Relaxed structures: P6/mmm YSi2(10-10) on P42/nmc ZrO2(100)

6 cells of YSi2(10-10) on 5 of ZrO2(100), with [1-21-6] along [02-1]; the film is strained by −0.4% and −3.2% in the plane and +2.3% along its normal. The learned potential PET-MAD placed the film on the substrate, for up to three pairs of terminations. DFT then relaxed up to 6 Å on each side of the interface, with the rest of the substrate held and the rest of the film rigid, and the same atoms of each slab alone.

The interface (110 O, 48 Si, 24 Y and 55 Zr atoms), relaxed in r2SCAN+rVV10:
237
Lattice="-7.1917 5.2012 0 -3.5958 -10.4024 0 0 0 48" pbc="T T F"
O -5.395 -6.974 7.43
O -8.991 -4.224 7.375
O -5.395 -4.224 7.375
O -1.799 -4.224 7.375
O -8.99 -1.773 7.43
O -5.395 -1.773 7.43
O -1.799 -1.773 7.43
O -5.395 0.977 7.375
O -1.799 0.977 7.375
O -5.395 3.429 7.43
Zr -3.596 -8.295 7.714
Zr -7.192 -3.094 7.714
Zr -3.596 -3.094 7.714
Zr -7.192 2.107 7.714
Zr -3.596 2.107 7.714
Zr -8.989 -5.644 8.98
Zr -5.393 -5.644 8.98
Zr -8.989 -0.442 8.98
Zr -5.393 -0.442 8.98
Zr -1.797 -0.442 8.98
O -3.594 -9.653 9.234
O -7.19 -4.452 9.234
O -3.594 -4.452 9.234
O -7.19 0.749 9.234
O -3.594 0.749 9.234
O -7.193 -7.013 9.267
O -3.597 -7.013 9.267
O -7.193 -1.812 9.267
O -3.597 -1.812 9.267
O -7.193 3.389 9.267
O -8.992 -6.217 11.044
O -5.396 -6.217 11.044
O -8.992 -1.016 11.044
O -5.396 -1.016 11.044
O -1.8 -1.016 11.044
O -5.393 -8.805 11.198
Zr -3.593 -7.856 11.201
O -8.989 -3.604 11.198
O -5.393 -3.604 11.198
O -1.797 -3.604 11.198
Zr -7.189 -2.655 11.201
Zr -3.593 -2.655 11.201
O -5.393 1.598 11.198
Zr -7.189 2.546 11.201
Zr -3.593 2.546 11.201
O -3.596 -9.361 12.886
O -7.192 -6.761 12.886
O -3.596 -6.761 12.886
Zr -8.99 -5.201 12.886
Zr -5.394 -5.201 12.886
Zr -1.798 -5.201 12.886
O -7.192 -4.16 12.886
O -3.596 -4.16 12.886
O -7.192 -1.56 12.886
O -3.596 -1.56 12.886
Zr -5.394 0 12.886
Zr -1.798 0 12.886
O -7.192 1.041 12.886
O -3.596 1.041 12.886
O -7.192 3.642 12.886
O -5.394 -8.843 14.684
Zr -3.596 -7.802 14.684
O -8.99 -6.242 14.684
O -5.394 -6.242 14.684
O -8.99 -3.642 14.684
O -5.394 -3.642 14.684
O -1.798 -3.642 14.684
Zr -7.192 -2.601 14.684
Zr -3.596 -2.601 14.684
O -8.99 -1.041 14.684
O -5.394 -1.041 14.684
O -1.798 -1.041 14.684
O -5.394 1.56 14.684
Zr -7.192 2.601 14.684
Zr -3.596 2.601 14.684
O -3.596 -9.361 16.482
O -7.192 -6.761 16.482
O -3.596 -6.761 16.482
Zr -8.99 -5.201 16.482
Zr -5.394 -5.201 16.482
Zr -1.798 -5.201 16.482
O -7.192 -4.16 16.482
O -3.596 -4.16 16.482
O -7.192 -1.56 16.482
O -3.596 -1.56 16.482
Zr -5.394 0 16.482
Zr -1.798 0 16.482
O -7.192 1.041 16.482
O -3.596 1.041 16.482
O -7.192 3.642 16.482
O -5.394 -8.843 18.28
Zr -3.596 -7.802 18.28
O -8.99 -6.242 18.28
O -5.394 -6.242 18.28
O -8.99 -3.642 18.28
O -5.394 -3.642 18.28
O -1.798 -3.642 18.28
Zr -7.192 -2.601 18.28
Zr -3.596 -2.601 18.28
O -8.99 -1.041 18.28
O -5.394 -1.041 18.28
O -1.798 -1.041 18.28
O -5.394 1.56 18.28
Zr -7.192 2.601 18.28
Zr -3.596 2.601 18.28
O -3.596 -9.361 20.078
O -7.192 -6.761 20.078
O -3.596 -6.761 20.078
Zr -8.99 -5.201 20.078
Zr -5.394 -5.201 20.078
Zr -1.798 -5.201 20.078
O -7.192 -4.16 20.078
O -3.596 -4.16 20.078
O -7.192 -1.56 20.078
O -3.596 -1.56 20.078
Zr -5.394 0 20.078
Zr -1.798 0 20.078
O -7.192 1.041 20.078
O -3.596 1.041 20.078
O -7.192 3.642 20.078
O -8.993 -3.538 21.629
Zr -3.601 -7.849 21.846
O -5.461 -6.231 21.835
Zr -3.556 -2.636 21.835
O -5.41 -1.08 21.805
Zr -7.178 2.626 21.839
O -5.447 -8.855 21.909
Zr -7.181 -7.764 21.867
O -8.962 -6.251 21.914
O -1.737 -3.633 21.88
Zr -7.209 -2.63 21.874
O -1.793 -1.056 21.859
O -5.408 1.516 21.933
O -5.365 -3.68 21.976
O -8.941 -1.014 21.961
O -3.498 -9.409 23.512
O -3.785 -6.748 23.628
O -7.375 -4.207 23.6
O -3.703 -1.536 23.579
Zr -5.368 -0.12 23.596
O -7.065 -6.678 23.716
Zr -5.398 -5.176 23.702
O -3.458 -4.165 23.718
O -6.986 -1.604 23.726
Zr -1.794 -0.066 23.727
O -7.203 3.649 23.679
Zr -8.909 -0.102 23.812
O -3.691 1.106 23.845
Zr -9.009 -5.558 23.929
O -7.132 1.018 23.953
O -5.463 -3.585 25.118
Zr -3.554 -7.969 25.246
O -8.982 -1.539 25.203
O -5.261 -9.073 25.286
Zr -3.562 -2.708 25.333
O -1.877 -1.408 25.286
Zr -6.918 -7.846 25.425
Zr -7.416 -2.922 25.357
O -5.361 3.224 25.427
O -9.122 -4.122 25.461
Zr -7.376 2.53 25.492
O -5.05 -0.761 25.631
O -5.348 -6.453 25.685
O -1.894 -3.953 25.772
O -6.53 1.073 26.934
Si -5.924 -0.548 27.065
Si -2.503 -7.021 27.823
Si -8.088 -4.997 27.813
Y -5.312 -6.036 27.907
Si -4.49 -3.227 27.906
Si -0.968 -1.358 27.876
Si -2.654 1.568 27.936
Y -1.579 -4.266 28.053
Y -5.405 2.632 28.574
Y -7.074 -2.484 29.026
Y -3.514 -9.419 29.172
Y -3.509 -0.833 29.236
Si -6.291 0.14 29.942
Si -2.76 -6.547 30.039
Si -7.816 -5.231 30.088
Si -4.136 -3.78 30.064
Si -0.696 -1.822 30.102
Si -6.316 -8.422 30.168
Si -4.402 -7.614 31.335
Si -6.084 -4.239 31.329
Si -2.56 -2.557 31.342
Si -8.029 -0.687 31.278
Si -4.524 1.02 31.3
Si -6.128 4.423 31.316
Y -8.806 -3.339 32.548
Y -5.254 -1.586 32.533
Y -1.647 0.125 32.535
Y -7.051 -6.794 32.575
Y -3.416 -5.088 32.609
Y -7.048 1.847 32.57
Si -4.296 -7.666 33.654
Si -9.69 -5.933 33.654
Si -6.094 -4.199 33.654
Si -2.498 -2.465 33.654
Si -7.892 -0.731 33.654
Si -4.296 1.002 33.654
Si -6.093 -8.538 34.885
Si -2.497 -6.804 34.885
Si -7.89 -5.07 34.885
Si -4.295 -3.336 34.885
Si -0.699 -1.603 34.885
Si -6.093 0.131 34.885
Y -3.397 -9.403 36
Y -5.195 -5.936 36
Y -1.599 -4.202 36
Y -6.993 -2.468 36
Y -3.397 -0.734 36
Y -5.195 2.733 36
Si -6.092 -8.537 37.212
Si -2.497 -6.803 37.212
Si -7.89 -5.069 37.212
Si -4.295 -3.336 37.212
Si -0.699 -1.602 37.212
Si -6.092 0.132 37.212
Si -4.295 -7.666 38.451
Si -9.689 -5.933 38.451
Si -6.093 -4.199 38.451
Si -2.497 -2.465 38.451
Si -7.891 -0.731 38.451
Si -4.295 1.002 38.451
Y -6.989 -6.804 39.637
Y -3.393 -5.071 39.637
Y -8.787 -3.337 39.637
Y -5.191 -1.603 39.637
Y -1.595 0.13 39.637
Y -6.989 1.864 39.637
Si -4.295 -7.674 40.737
Si -9.688 -5.941 40.737
Si -6.093 -4.207 40.737
Si -2.497 -2.473 40.737
Si -7.89 -0.739 40.737
Si -4.295 0.994 40.737

The strained slab of P6/mmm YSi2(10-10) alone (48 Si and 24 Y atoms), relaxed in r2SCAN+rVV10:
72
Lattice="-7.1917 5.2012 0 -3.5958 -10.4024 0 0 0 26.88" pbc="T T F"
Si -5.985 -8.51 7.01
Si -2.389 -6.775 7.01
Si -7.782 -5.042 7.01
Si -4.187 -3.308 7.011
Si -0.591 -1.575 7.011
Si -5.985 0.159 7.01
Y -3.287 -9.376 8.127
Y -5.085 -5.909 8.128
Y -1.49 -4.175 8.129
Y -6.883 -2.441 8.128
Y -3.288 -0.708 8.129
Y -5.085 2.76 8.129
Si -5.985 -8.508 9.278
Si -2.389 -6.775 9.277
Si -7.783 -5.04 9.277
Si -4.187 -3.307 9.278
Si -0.591 -1.573 9.278
Si -5.985 0.16 9.278
Si -4.186 -7.644 10.518
Si -9.58 -5.91 10.518
Si -5.984 -4.177 10.518
Si -2.388 -2.443 10.518
Si -7.782 -0.709 10.518
Si -4.186 1.025 10.518
Y -6.885 -6.776 11.719
Y -3.289 -5.042 11.719
Y -8.683 -3.309 11.718
Y -5.087 -1.575 11.719
Y -1.491 0.159 11.719
Y -6.885 1.893 11.718
Si -4.189 -7.641 12.825
Si -9.583 -5.908 12.825
Si -5.987 -4.174 12.825
Si -2.391 -2.44 12.825
Si -7.785 -0.706 12.825
Si -4.189 1.027 12.825
Si -5.986 -8.513 14.055
Si -2.39 -6.779 14.055
Si -7.784 -5.045 14.055
Si -4.188 -3.311 14.055
Si -0.592 -1.578 14.055
Si -5.986 0.156 14.055
Y -3.29 -9.378 15.171
Y -5.088 -5.911 15.171
Y -1.492 -4.177 15.171
Y -6.886 -2.443 15.171
Y -3.29 -0.71 15.171
Y -5.088 2.758 15.171
Si -5.986 -8.512 16.383
Si -2.39 -6.778 16.383
Si -7.784 -5.045 16.383
Si -4.188 -3.311 16.383
Si -0.592 -1.577 16.383
Si -5.986 0.157 16.383
Si -4.188 -7.641 17.621
Si -9.582 -5.908 17.621
Si -5.986 -4.174 17.621
Si -2.39 -2.44 17.621
Si -7.784 -0.707 17.621
Si -4.188 1.027 17.621
Y -6.882 -6.78 18.808
Y -3.286 -5.046 18.808
Y -8.68 -3.312 18.808
Y -5.084 -1.578 18.808
Y -1.488 0.155 18.808
Y -6.882 1.889 18.808
Si -4.188 -7.649 19.908
Si -9.582 -5.916 19.908
Si -5.986 -4.182 19.908
Si -2.39 -2.448 19.908
Si -7.784 -0.715 19.908
Si -4.188 1.019 19.908
